Relaxed crystal structures

Hf8C4N (R-3m), relaxed in r2SCAN:
{"group": "R-3m", "cell": {"a": 3.267, "c": 63.117}, "sites": [["Hf", "6c", 0, 0, 0.062], ["Hf", "6c", 0, 0, 0.1884], ["Hf", "6c", 0, 0, 0.312], ["Hf", "6c", 0, 0, 0.4387], ["C", "6c", 0, 0, 0.1251], ["C", "6c", 0, 0, 0.3751], ["N", "3a", 0, 0, 0]]}
